Relaxed structures: Al0.1875Ga0.8125P0.875Sb0.125/AlP on GaAs(001)

Each layer is strained to the substrate's lattice, and an alloy is one quasirandom cell.

A superlattice of the two layers (Al29Ga19P46Sb2), relaxed in r2SCAN:
96
Lattice="7.9917 0 0 0 7.9917 0 0 0 32.0248" pbc="T T T"
Ga 4.006 0.005 0.697
Al 7.978 0.002 0.708
Ga 3.996 3.993 0.72
Ga 7.99 3.996 0.733
P 2.003 0.01 1.988
P 5.985 0.005 2.045
P 2.004 3.993 2.054
P 5.986 3.99 2.059
Al 2 1.967 3.345
Ga 2.013 6.032 3.318
Ga 5.988 1.995 3.393
Ga 5.978 5.995 3.367
P 0.025 6.017 4.622
P 0.023 1.968 4.687
P 3.968 1.971 4.7
P 3.97 6.013 4.694
Ga 0.117 4.031 5.913
Ga 3.866 3.994 5.975
Ga 0.005 7.945 6.029
Ga 3.99 7.986 6.081
P 1.962 4.024 7.385
Sb 6.015 4.01 7.408
P 6.024 7.949 7.402
P 1.969 7.963 7.395
Al 1.855 1.995 8.661
Ga 6.148 1.844 8.8
Ga 1.988 6.002 8.792
Ga 5.998 6.114 8.912
P 0.046 1.967 10.198
Sb 3.975 1.977 10.174
P 0.026 6.02 10.192
P 3.971 6.029 10.195
Ga 0.004 4.009 11.509
Ga 4 4.128 11.608
Al 0.035 7.978 11.559
Ga 3.961 7.871 11.668
P 1.98 4.024 12.895
P 6.019 4.027 12.884
P 6.017 7.963 12.892
P 1.972 7.964 12.959
Al 2 2.011 14.216
Ga 5.995 2 14.19
Ga 6.03 5.993 14.246
Ga 1.966 5.98 14.271
P 4.003 2.006 15.532
P 7.988 2.006 15.538
P 4.004 5.988 15.55
P 7.987 5.989 15.611
Al 4.001 0.004 16.855
Al 7.989 0.017 16.879
Al 4.004 3.994 16.867
Al 7.985 3.982 16.89
P 2.005 0.008 18.187
P 5.989 0.007 18.194
P 2.004 3.991 18.192
P 5.989 3.992 18.205
Al 2.004 1.999 19.52
Al 5.989 1.997 19.525
Al 2 5.997 19.508
Al 5.993 5.998 19.515
P 0.002 1.999 20.839
P 3.995 1.999 20.849
P 0.002 5.997 20.834
P 3.995 5.997 20.838
Al 0.001 0.001 22.161
Al 3.995 0 22.165
Al 0 3.999 22.16
Al 3.995 4 22.164
P 1.997 0.001 23.485
P 5.995 0.001 23.485
P 1.997 3.999 23.485
P 5.995 3.999 23.485
Al 1.997 1.999 24.806
Al 5.994 1.999 24.807
Al 1.997 5.996 24.808
Al 5.994 5.996 24.809
P 0 1.999 26.13
P 3.994 1.998 26.13
P 0 5.997 26.131
P 3.994 5.997 26.13
Al 0.001 3.998 27.45
Al 3.993 3.998 27.45
Al 0 0.002 27.455
Al 3.994 0.001 27.456
P 1.996 0 28.782
P 5.994 0.001 28.778
P 1.997 3.998 28.776
P 5.993 3.998 28.765
Al 1.996 2.003 30.1
Al 5.994 2.006 30.09
Al 1.994 5.991 30.103
Al 5.995 5.988 30.093
P 4 2.005 31.403
P 7.985 2.004 31.418
P 4.001 5.988 31.412
P 7.984 5.989 31.421
